Relaxed structures from a DFT study of tBuOH adsorbed on α-cristobalite SiO2(101) with 2.4 OSiMe3 and 2.4 OH per nm²

They can include metastable forms and reference structures, such as a clean host or a free molecule. Learned potentials proposed many of the starting structures, and made any amorphous part.

A slab (C16H58O65Si36), relaxed in r2SCAN+rVV10 with the first 40 atoms held:
175
Lattice="12.8567 0 0 -2.0524 12.6918 0 0 0 33" pbc="T T F"
H 7.08 2.814 5
H 3.353 5.987 5
H -0.375 9.16 5
H 8.755 12.333 5
H 1.73 0.184 5.474
H 10.859 3.357 5.474
H 7.132 6.53 5.474
H 3.405 9.703 5.474
O 5.86 1.102 6.332
O 2.133 4.275 6.332
O 11.262 7.448 6.332
O 7.535 10.621 6.332
Si 6.589 2.542 6.355
Si 2.862 5.715 6.355
Si -0.866 8.888 6.355
Si 8.264 12.061 6.355
Si 2.254 0.294 6.843
O 9.267 0.518 6.773
Si 11.383 3.467 6.843
O 5.539 3.691 6.773
Si 7.656 6.64 6.843
O 1.812 6.864 6.773
Si 3.929 9.813 6.843
O 10.941 10.037 6.773
O 0 2.816 6.898
O 9.129 5.989 6.898
O 5.402 9.162 6.898
O 1.675 12.335 6.898
Si 5.232 0.017 7.345
O 2.383 1.84 7.29
Si 1.505 3.19 7.345
O 11.512 5.013 7.29
Si 10.634 6.363 7.345
O 7.785 8.186 7.29
Si 6.907 9.536 7.345
O 4.058 11.358 7.29
O 7.806 2.577 7.414
O 4.078 5.75 7.414
O 0.351 8.923 7.414
O 9.48 12.096 7.414
Si 9.106 1.722 7.835
Si 5.378 4.893 7.845
Si 1.648 8.068 7.841
Si 10.779 11.235 7.849
O 10.412 2.671 7.866
O 6.682 5.846 7.865
O 2.956 9.016 7.866
O -0.776 12.193 7.867
O 1.546 3.8 8.846
O 10.666 7.01 8.829
O 6.94 10.164 8.841
O 5.244 0.602 8.851
O 8.904 1.122 9.314
O 5.189 4.302 9.333
O 1.423 7.48 9.322
O 10.585 10.626 9.331
O 9.586 5.062 10.167
O 5.778 8.275 10.206
O 0.506 1.892 10.303
Si 1.126 3.387 10.349
Si 10.214 6.547 10.307
Si 6.463 9.735 10.324
Si 4.807 0.224 10.362
O 2.059 11.459 10.379
O 11.106 0.6 10.709
O 3.592 6.905 10.709
Si 9.604 1.179 10.764
O 7.365 3.785 10.77
Si 5.865 4.374 10.799
Si 2.106 7.534 10.782
O -0.134 10.056 10.825
Si -1.637 10.636 10.817
O 3.743 1.315 10.891
O -0.003 4.398 10.912
O 9.085 7.538 10.904
O 5.378 10.778 10.91
Si 8.88 4.084 11.249
O 6.108 0.294 11.316
Si 12.586 0.875 11.289
O 9.689 2.691 11.328
O 5.938 5.902 11.341
O 11.479 6.582 11.305
Si 5.07 7.261 11.251
O 7.707 9.727 11.349
O 2.382 3.479 11.356
O 2.216 9.04 11.36
Si 1.345 10.414 11.399
O -1.559 12.153 11.389
O 8.725 0.265 11.747
O 4.978 3.491 11.805
Si -0.119 5.722 11.838
O 1.216 6.627 11.768
O 10.293 9.72 11.767
Si 5.302 12.103 11.839
Si 3.638 2.591 11.874
Si 8.946 8.833 11.873
O 8.978 4.725 12.735
O 5.048 7.887 12.75
O 12.585 1.447 12.821
H 8.463 5.516 12.917
H 4.58 8.718 12.883
O 1.344 10.925 12.921
H 12.335 2.364 12.981
H 0.723 11.562 13.334
O 3.423 2.114 13.388
O -0.312 5.288 13.375
O 8.695 8.355 13.384
O 5.122 11.716 13.389
H 7.565 2.135 13.538
H -0.319 8.402 13.615
H 10.885 7.814 13.83
H 1.138 0.425 13.906
H 5.888 1.768 13.945
H 6.632 6.055 13.853
H 11.048 10.375 13.942
H 3.915 5.113 14.127
H 10.011 11.807 14.05
C 6.913 1.722 14.313
C -0.994 7.882 14.302
H 6.356 9.874 14.264
H 9.801 0.539 14.354
H 1.092 3.846 14.398
O -0.335 12.552 14.441
H 2.051 6.949 14.525
H 5.309 4.169 14.648
C 10.613 11.099 14.624
C 7.221 6.265 14.747
Si 5.379 12.674 14.735
Si -0.292 6.232 14.755
Si 7.902 7.996 14.799
Si 3.272 2.822 14.885
C 4.266 4.396 14.874
H 7.982 5.493 14.876
H 0.895 2.241 15.099
C 6.528 9.209 15.11
C 9.247 0.047 15.158
H 6.998 2.378 15.184
C 1.471 3.16 15.155
H -1.097 8.507 15.188
H 5.594 8.679 15.306
H 9.943 10.572 15.303
H 7.643 11.76 15.322
C 1.44 6.577 15.351
H 0.337 10.283 15.399
C -1.164 11.838 15.393
H 10.52 5.175 15.637
H 6.532 6.169 15.59
H 4.235 4.892 15.847
H 1.955 5.731 15.799
H 3.317 11.825 15.761
H 12.393 0.773 15.891
H 3.548 0.669 16.032
C 11.543 5.299 16
H 6.752 9.824 15.983
H 9.393 0.639 16.067
H 1.299 3.601 16.139
H 1.389 7.375 16.099
C -0.213 10.896 16.113
C 4.356 11.907 16.084
C 3.902 1.684 16.21
H 11.957 4.302 16.16
H 9.893 7.35 16.161
H 4.989 1.668 16.27
C 9.06 8.042 16.259
H 4.714 10.903 16.316
C 0.254 0.115 16.387
H 9.461 9.032 16.48
H 0.506 11.463 16.707
H -0.767 10.241 16.789
H 1.014 0.722 16.88
H 11.506 5.807 16.966
H 4.379 12.496 17.003
H 8.475 7.729 17.131
H 3.519 2.011 17.182
H 10.516 12.244 17.151

A slab (C16H58O65Si36), relaxed in r2SCAN+rVV10 with the first 40 atoms held:
175
Lattice="12.8567 0 0 -2.0524 12.6918 0 0 0 33" pbc="T T F"
H 7.08 2.814 5
H 3.353 5.987 5
H -0.375 9.16 5
H 8.755 12.333 5
H 1.73 0.184 5.474
H 10.859 3.357 5.474
H 7.132 6.53 5.474
H 3.405 9.703 5.474
O 5.86 1.102 6.332
O 2.133 4.275 6.332
O 11.262 7.448 6.332
O 7.535 10.621 6.332
Si 6.589 2.542 6.355
Si 2.862 5.715 6.355
Si -0.866 8.888 6.355
Si 8.264 12.061 6.355
Si 2.254 0.294 6.843
O 9.267 0.518 6.773
Si 11.383 3.467 6.843
O 5.539 3.691 6.773
Si 7.656 6.64 6.843
O 1.812 6.864 6.773
Si 3.929 9.813 6.843
O 10.941 10.037 6.773
O 0 2.816 6.898
O 9.129 5.989 6.898
O 5.402 9.162 6.898
O 1.675 12.335 6.898
Si 5.232 0.017 7.345
O 2.383 1.84 7.29
Si 1.505 3.19 7.345
O 11.512 5.013 7.29
Si 10.634 6.363 7.345
O 7.785 8.186 7.29
Si 6.907 9.536 7.345
O 4.058 11.358 7.29
O 7.806 2.577 7.414
O 4.078 5.75 7.414
O 0.351 8.923 7.414
O 9.48 12.096 7.414
Si 9.108 1.721 7.841
Si 5.377 4.893 7.843
Si 1.648 8.068 7.837
Si 10.78 11.234 7.848
O 10.409 2.675 7.864
O 6.681 5.847 7.866
O 2.955 9.018 7.866
O -0.773 12.19 7.866
O 5.244 0.637 8.837
O 1.532 3.791 8.848
O 10.657 7.016 8.827
O 6.929 10.166 8.842
O 8.931 1.109 9.32
O 5.177 4.302 9.329
O 1.427 7.481 9.319
O 10.603 10.6 9.322
O 9.579 5.089 10.193
O 5.783 8.277 10.22
Si 4.778 0.249 10.331
O 0.452 1.927 10.337
Si 10.211 6.573 10.315
Si 6.458 9.742 10.327
O 2.05 11.469 10.298
Si 1.095 3.408 10.361
O 7.359 3.782 10.745
O 3.599 6.9 10.706
O 11.102 0.593 10.793
Si 9.609 1.187 10.785
Si 5.858 4.36 10.792
Si 2.12 7.538 10.772
Si -1.634 10.65 10.813
O 3.705 1.309 10.888
O 0.009 4.477 10.893
O 9.082 7.571 10.908
O -0.133 10.038 10.868
O 5.364 10.779 10.918
O 6.061 0.283 11.309
O 9.672 2.704 11.323
O 2.373 3.499 11.347
Si 8.865 4.093 11.253
O 5.933 5.885 11.347
O 11.477 6.636 11.308
Si 5.077 7.249 11.253
O 2.258 9.064 11.314
Si 1.366 10.416 11.317
O -1.511 12.17 11.329
Si 12.594 0.887 11.357
O 7.699 9.753 11.354
O 8.686 0.287 11.753
O 4.973 3.463 11.787
Si -0.121 5.772 11.848
O 1.216 6.687 11.786
O 10.284 9.757 11.774
Si 5.275 12.117 11.827
Si 3.609 2.596 11.867
Si 8.942 8.863 11.879
O 8.918 4.724 12.744
O 5.053 7.869 12.755
O 1.303 11.047 12.831
O 12.578 1.46 12.861
H 8.399 5.517 12.909
H 4.674 8.745 12.871
H 2.139 11.322 13.222
O 3.396 2.123 13.386
O -0.316 5.374 13.388
O 8.682 8.398 13.394
O 5.034 11.747 13.381
H 0.365 1.051 13.484
H 7.57 2.172 13.5
H -0.319 8.467 13.607
H 5.886 1.846 13.917
H 6.643 6.082 13.896
H 10.881 7.92 13.861
H 11.11 10.506 13.867
H -0.059 12.282 13.896
H 3.796 5.173 13.973
H 9.912 11.797 14.044
H 6.327 9.908 14.244
H 9.78 0.561 14.322
C 6.913 1.776 14.278
C -0.989 7.969 14.315
H 0.956 3.796 14.38
O 1.479 0.134 14.516
H 5.23 4.282 14.486
H 2.032 7.034 14.575
C 10.584 11.13 14.585
Si 7.404 0.033 14.71
C 4.19 4.496 14.737
Si 3.219 2.91 14.849
Si -0.311 6.305 14.765
C 7.24 6.305 14.782
Si 7.886 8.048 14.809
H 8.017 5.548 14.903
C 9.222 0.055 15.114
H 7.016 2.436 15.144
C 6.477 9.234 15.087
C 1.428 3.225 15.178
H -1.061 8.605 15.197
H 5.546 8.684 15.242
H 9.984 10.473 15.213
H 0.89 2.288 15.275
H 7.605 11.758 15.255
C 1.413 6.648 15.39
H 0.311 10.477 15.402
C -1.289 11.936 15.411
H 10.476 5.279 15.608
H 6.562 6.2 15.634
H 4.179 5.035 15.687
H 1.928 5.797 15.828
H 3.269 11.982 15.816
H 12.185 0.788 15.894
H 9.379 0.624 16.036
C 11.494 5.382 15.991
H 6.658 9.843 15.975
H 1.313 3.772 16.117
H 11.887 4.375 16.14
C -0.277 11.047 16.125
C 4.328 11.995 16.083
H 3.486 0.846 16.162
H 4.988 1.783 16.209
C 3.902 1.852 16.218
H 1.352 7.434 16.151
H 9.922 7.551 16.176
C 9.023 8.153 16.285
H 4.634 10.968 16.288
C 0.035 0.132 16.406
H 9.317 9.17 16.547
H 0.401 11.652 16.73
H -0.783 10.34 16.785
H 0.74 0.742 16.973
H 11.449 5.879 16.963
H 4.423 12.568 17.008
H 8.462 7.754 17.136
H 10.278 12.202 17.106
H 3.603 2.282 17.179

A slab (C16H58O65Si36), relaxed in r2SCAN+rVV10 with the first 40 atoms held:
175
Lattice="12.8567 0 0 -2.0524 12.6918 0 0 0 33" pbc="T T F"
H 7.08 2.814 5
H 3.353 5.987 5
H -0.375 9.16 5
H 8.755 12.333 5
H 1.73 0.184 5.474
H 10.859 3.357 5.474
H 7.132 6.53 5.474
H 3.405 9.703 5.474
O 5.86 1.102 6.332
O 2.133 4.275 6.332
O 11.262 7.448 6.332
O 7.535 10.621 6.332
Si 6.589 2.542 6.355
Si 2.862 5.715 6.355
Si -0.866 8.888 6.355
Si 8.264 12.061 6.355
Si 2.254 0.294 6.843
O 9.267 0.518 6.773
Si 11.383 3.467 6.843
O 5.539 3.691 6.773
Si 7.656 6.64 6.843
O 1.812 6.864 6.773
Si 3.929 9.813 6.843
O 10.941 10.037 6.773
O 0 2.816 6.898
O 9.129 5.989 6.898
O 5.402 9.162 6.898
O 1.675 12.335 6.898
Si 5.232 0.017 7.345
O 2.383 1.84 7.29
Si 1.505 3.19 7.345
O 11.512 5.013 7.29
Si 10.634 6.363 7.345
O 7.785 8.186 7.29
Si 6.907 9.536 7.345
O 4.058 11.358 7.29
O 7.806 2.577 7.414
O 4.078 5.75 7.414
O 0.351 8.923 7.414
O 9.48 12.096 7.414
Si 9.104 1.723 7.831
Si 5.378 4.894 7.84
Si 1.646 8.065 7.841
O 10.41 2.672 7.865
O 6.682 5.848 7.865
O 2.955 9.014 7.867
Si 10.78 11.233 7.857
O -0.775 12.192 7.865
O 5.239 0.622 8.844
O 1.557 3.792 8.848
O 10.669 7.012 8.831
O 6.922 10.176 8.836
O 8.882 1.125 9.306
O 5.199 4.296 9.325
O 1.421 7.45 9.313
O 10.614 10.627 9.347
O 9.686 5.037 10.19
O 5.849 8.237 10.2
O 0.591 1.856 10.33
Si 10.285 6.534 10.325
Si 6.503 9.71 10.325
O 2.145 11.418 10.343
Si 4.862 0.196 10.358
Si 1.189 3.355 10.359
O 11.151 0.605 10.566
O 3.639 6.878 10.631
Si 9.646 1.15 10.723
O 7.429 3.796 10.691
Si 5.918 4.349 10.769
Si 2.149 7.491 10.752
O -0.089 10.091 10.836
Si -1.604 10.645 10.838
O 0.064 4.354 10.95
O 3.792 1.234 10.974
O 9.16 7.494 10.98
O 5.416 10.707 10.989
Si 8.929 4.057 11.232
Si 5.101 7.226 11.22
O 6.2 0.276 11.257
Si 12.581 0.872 11.281
O 9.713 2.651 11.33
O 2.48 3.459 11.323
O 5.965 5.866 11.345
O 11.582 6.576 11.282
O 2.258 8.998 11.314
O 7.792 9.719 11.287
Si 1.418 10.387 11.369
O -1.572 12.15 11.432
O 8.819 0.194 11.714
O 5.08 3.418 11.77
Si -0.046 5.694 11.85
O 1.306 6.576 11.775
O 10.356 9.701 11.799
Si 5.365 12.086 11.839
Si 3.712 2.565 11.88
Si 8.995 8.832 11.887
O 8.977 4.686 12.728
O 5.033 7.861 12.714
O 12.4 1.482 12.775
H 4.558 8.691 12.817
H 12.047 2.374 12.856
H 8.464 5.485 12.886
O 1.498 10.878 12.892
O 3.512 2.193 13.431
H 7.77 2.19 13.384
O -0.275 5.263 13.381
O 8.662 8.421 13.404
H 0.927 11.532 13.35
O 5.155 11.805 13.408
H 3.14 5.327 13.641
H -0.338 8.25 13.693
H 6.661 6.087 13.818
H 10.816 7.801 13.794
H 6.089 1.993 13.883
H -1.395 10.512 13.956
H 4.781 4.822 14.057
C 7.124 1.873 14.206
H 6.251 9.911 14.216
H 9.932 0.441 14.332
C -1.097 7.788 14.333
H 0.795 3.606 14.434
C 3.749 4.85 14.415
H 10.563 11.982 14.362
O 0.18 12.47 14.611
Si 7.518 0.121 14.701
C 7.206 6.309 14.737
Si 3.177 3.116 14.775
Si -0.55 6.085 14.803
Si 7.826 8.064 14.793
C -1.73 11.144 14.776
H 1.068 1.922 14.85
H 7.99 5.565 14.888
H 2.981 0.2 15.049
H 7.31 2.564 15.033
C 1.358 2.944 15.09
H 10.155 4.926 15.11
C 6.401 9.233 15.055
C 9.326 0.051 15.155
H 1.748 6.868 15.249
H -1.208 8.424 15.21
H 5.474 8.673 15.194
H 3.722 5.489 15.299
H 0.761 9.974 15.269
H 10.465 10.552 15.408
H 7.628 11.737 15.381
H 6.489 6.183 15.554
C -0.554 11.668 15.575
C 11.055 5.055 15.715
H 3.319 12.184 15.689
C 0.993 6.321 15.819
H 11.469 4.059 15.897
H 6.564 9.838 15.949
H 9.517 0.68 16.029
H 5.22 2.557 16.082
H 1.081 3.157 16.125
C 0.359 10.562 16.094
C 4.346 12.21 16.061
C 4.145 2.454 16.23
H 1.441 5.403 16.192
H 9.81 7.545 16.228
C 8.944 8.203 16.278
H 0.298 0.593 16.38
H 4.605 11.196 16.371
H 3.945 1.408 16.473
H 9.292 9.223 16.451
H 10.774 5.479 16.681
H 0.729 6.94 16.683
H 1.195 10.993 16.652
C -1.038 12.541 16.727
H -0.185 9.899 16.771
H 6.428 0.166 16.939
H 3.873 3.036 17.117
H 1.848 0.366 17.209
H 8.356 7.911 17.154
H -1.525 11.918 17.48

A slab (C16H58O65Si36), relaxed in r2SCAN+rVV10 with the first 40 atoms held:
175
Lattice="12.8567 0 0 -2.0524 12.6918 0 0 0 33" pbc="T T F"
H 7.08 2.814 5
H 3.353 5.987 5
H -0.375 9.16 5
H 8.755 12.333 5
H 1.73 0.184 5.474
H 10.859 3.357 5.474
H 7.132 6.53 5.474
H 3.405 9.703 5.474
O 5.86 1.102 6.332
O 2.133 4.275 6.332
O 11.262 7.448 6.332
O 7.535 10.621 6.332
Si 6.589 2.542 6.355
Si 2.862 5.715 6.355
Si -0.866 8.888 6.355
Si 8.264 12.061 6.355
Si 2.254 0.294 6.843
O 9.267 0.518 6.773
Si 11.383 3.467 6.843
O 5.539 3.691 6.773
Si 7.656 6.64 6.843
O 1.812 6.864 6.773
Si 3.929 9.813 6.843
O 10.941 10.037 6.773
O 0 2.816 6.898
O 9.129 5.989 6.898
O 5.402 9.162 6.898
O 1.675 12.335 6.898
Si 5.232 0.017 7.345
O 2.383 1.84 7.29
Si 1.505 3.19 7.345
O 11.512 5.013 7.29
Si 10.634 6.363 7.345
O 7.785 8.186 7.29
Si 6.907 9.536 7.345
O 4.058 11.358 7.29
O 7.806 2.577 7.414
O 4.078 5.75 7.414
O 0.351 8.923 7.414
O 9.48 12.096 7.414
Si 9.105 1.723 7.832
Si 5.378 4.893 7.842
Si 1.648 8.067 7.844
O 10.411 2.672 7.865
O 6.682 5.846 7.865
O 2.956 9.015 7.866
Si 10.777 11.233 7.856
O -0.774 12.187 7.866
O 5.254 0.635 8.838
O 1.565 3.795 8.845
O 10.676 7 8.835
O 6.909 10.163 8.842
O 8.891 1.118 9.305
O 5.19 4.293 9.326
O 1.433 7.487 9.334
O 10.581 10.634 9.345
O 9.675 5.024 10.191
O 5.914 8.195 10.243
O 2.184 11.362 10.249
Si 4.879 0.156 10.333
O 0.587 1.826 10.274
Si 1.195 3.32 10.344
Si 10.296 6.512 10.329
Si 6.532 9.686 10.34
O 11.15 0.591 10.594
Si 9.642 1.139 10.729
O 7.418 3.784 10.689
O 3.649 6.94 10.657
O -0.093 10.089 10.741
Si 5.898 4.31 10.776
Si 2.142 7.497 10.784
Si -1.61 10.641 10.822
O 3.774 1.137 10.982
O 0.072 4.308 10.951
O 9.191 7.491 10.986
O 5.433 10.655 11.029
Si 8.916 4.046 11.235
O 6.197 0.214 11.255
Si 12.596 0.865 11.267
O 9.703 2.64 11.334
O 2.487 3.39 11.306
O 11.598 6.529 11.28
Si 5.122 7.213 11.26
O 7.843 9.73 11.27
Si 1.397 10.396 11.287
O 5.918 5.813 11.389
O 2.189 8.993 11.417
O -1.547 12.144 11.423
O 8.812 0.172 11.704
O 5.077 3.329 11.745
O 1.318 6.529 11.769
O 10.392 9.696 11.813
Si 3.705 2.487 11.878
Si -0.034 5.645 11.854
Si 9.026 8.828 11.893
Si 5.373 12.05 11.86
O 8.96 4.679 12.728
O 12.481 1.494 12.757
O 5.074 7.838 12.757
O 1.38 11.076 12.77
H 1.027 11.974 12.827
H 12.133 2.385 12.856
H 8.413 5.451 12.905
H 4.681 8.708 12.87
H 7.789 2.17 13.347
O 3.484 2.079 13.413
O -0.248 5.203 13.383
O 8.671 8.414 13.398
O 5.165 11.795 13.431
H 3.075 5.19 13.648
H -0.323 8.197 13.641
H 10.845 7.7 13.71
H 6.137 1.953 13.932
H 6.669 6.092 13.917
H 4.741 4.726 14.015
H 10.021 0.451 14.167
C 7.189 1.857 14.204
H 6.281 9.898 14.233
C -1.086 7.736 14.277
C 3.719 4.726 14.401
H -0.934 10.666 14.374
H 0.792 3.366 14.518
Si 7.625 0.117 14.707
Si 3.215 2.973 14.803
Si -0.529 6.047 14.796
C 7.261 6.318 14.807
Si 7.88 8.076 14.817
H 1.401 11.391 14.783
H -1.394 12.308 14.844
H 8.052 5.576 14.923
C 9.465 0.044 15.014
H 7.4 2.565 15.011
H 1.128 1.731 15.075
H 10.177 4.886 15.111
H -1.244 8.399 15.125
C 6.456 9.244 15.085
C 1.409 2.778 15.198
C -1.155 11.313 15.226
H 7.778 11.724 15.195
H 3.706 5.362 15.287
H 1.774 6.821 15.254
H 5.534 8.689 15.272
O 1.15 11.978 15.51
C 11.073 5.029 15.717
H 6.586 6.195 15.659
H 10.813 10.92 15.724
C 1.015 6.266 15.809
H 0.752 9.369 15.823
H 9.716 0.648 15.891
H 11.493 4.04 15.92
H 6.646 9.877 15.953
H 3.526 12.233 15.965
H 5.302 2.55 16.087
C 4.24 2.345 16.216
H 1.176 3.075 16.223
H 1.455 5.331 16.151
C 0.031 11.377 16.185
C 4.597 12.237 16.177
H 4.102 1.272 16.349
H 9.856 7.543 16.253
C 9.05 8.275 16.252
H 9.491 9.274 16.28
H 4.881 11.227 16.477
H 10.787 5.47 16.674
H 0.757 6.859 16.693
C 0.44 9.989 16.667
H 6.816 0.209 17.03
H 1.516 0.591 17.028
H 3.913 2.848 17.132
H 8.478 8.143 17.176
H -0.387 9.483 17.172
H 1.278 10.068 17.362
C -0.271 12.282 17.368
H -1.104 11.882 17.949
H 0.603 12.357 18.017
